Relaxed structures: monolayer PtS2 on Co(10-10)

The learned potential PET-MAD placed the sheet on the contact. DFT then relaxed the sheet and the contact's outer planes.

The sheet on a slab of the contact (Co80Pt9S18), relaxed in r2SCAN+rVV10:
107
Lattice="-1.7616 9.1538 0 -10.5698 0 0 0 0 25.1191" pbc="T T F"
Co -5.285 0 6.728
Co -7.575 0.915 6.728
Co -9.865 1.831 6.728
Co -1.585 2.746 6.728
Co -3.876 3.662 6.728
Co -6.166 4.577 6.728
Co -8.456 5.492 6.728
Co -10.746 6.408 6.728
Co -2.466 7.323 6.728
Co -4.756 8.238 6.728
Co -1.145 0.458 7.373
Co -3.435 1.373 7.373
Co -5.725 2.288 7.373
Co -8.015 3.204 7.373
Co -10.306 4.119 7.373
Co -2.026 5.035 7.373
Co -4.316 5.95 7.373
Co -6.606 6.865 7.373
Co -8.896 7.781 7.373
Co -11.186 8.696 7.373
Co -6.43 0.458 8.802
Co -8.72 1.373 8.802
Co -0.44 2.288 8.802
Co -2.731 3.204 8.802
Co -5.021 4.119 8.802
Co -7.311 5.035 8.802
Co -9.601 5.95 8.802
Co -1.321 6.865 8.802
Co -3.611 7.781 8.802
Co -5.902 8.696 8.802
Co 0 0 9.532
Co -2.29 0.915 9.532
Co -4.58 1.831 9.532
Co -6.87 2.746 9.532
Co -9.161 3.662 9.532
Co -0.881 4.577 9.532
Co -3.171 5.492 9.532
Co -5.461 6.408 9.532
Co -7.751 7.323 9.532
Co -10.041 8.238 9.532
Co -5.285 0 10.97
Co -7.575 0.915 10.97
Co -9.865 1.831 10.97
Co -1.585 2.746 10.97
Co -3.876 3.662 10.97
Co -6.166 4.577 10.97
Co -8.456 5.492 10.97
Co -10.746 6.408 10.97
Co -2.466 7.323 10.97
Co -4.756 8.238 10.97
Co -1.145 0.458 11.694
Co -3.435 1.373 11.694
Co -5.725 2.288 11.694
Co -8.015 3.204 11.694
Co -10.306 4.119 11.694
Co -2.026 5.035 11.694
Co -4.316 5.95 11.694
Co -6.606 6.865 11.694
Co -8.896 7.781 11.694
Co -11.186 8.696 11.694
Co -6.435 0.47 13.074
Co -8.769 1.369 13.115
Co -0.473 2.306 13.077
Co -2.747 3.211 13.067
Co -4.988 4.127 13.127
Co -9.63 5.947 13.073
Co -1.345 6.909 13.083
Co -3.653 7.829 13.086
Co -5.916 8.679 13.103
Co -7.344 5.035 13.161
Co -2.311 0.952 13.749
Co -0.881 4.575 13.716
Co -10.036 8.232 13.726
Co -6.873 2.751 13.777
Co -3.136 5.558 13.807
Co -5.463 6.399 13.823
Co -4.595 1.807 13.862
Co -7.767 7.357 13.863
Co -0.04 0.011 13.983
Co -9.187 3.585 13.978
S -2.576 7.416 15.283
S -9.615 1.603 15.451
S -7.869 4.703 15.499
S -4.391 4.691 15.539
S -6.253 7.784 15.535
S -6.193 1.679 15.616
S -2.733 1.693 15.725
S -0.898 4.658 15.813
S -9.746 7.731 15.763
Pt -0.91 0.676 16.839
Pt -4.431 6.735 16.827
Pt -7.94 0.619 16.941
Pt -6.182 3.686 16.91
Pt -7.95 6.731 16.926
Pt -4.433 0.641 16.968
Pt -9.701 3.665 16.958
Pt -2.686 3.692 17.004
Pt -11.481 6.704 16.981
S -6.167 5.737 18.133
S -4.363 8.727 18.089
S -11.554 8.8 18.101
S -7.928 2.659 18.153
S -4.488 2.692 18.23
S -9.642 5.704 18.248
S -2.743 5.764 18.183
S -7.948 8.761 18.215
S -0.872 2.688 18.262
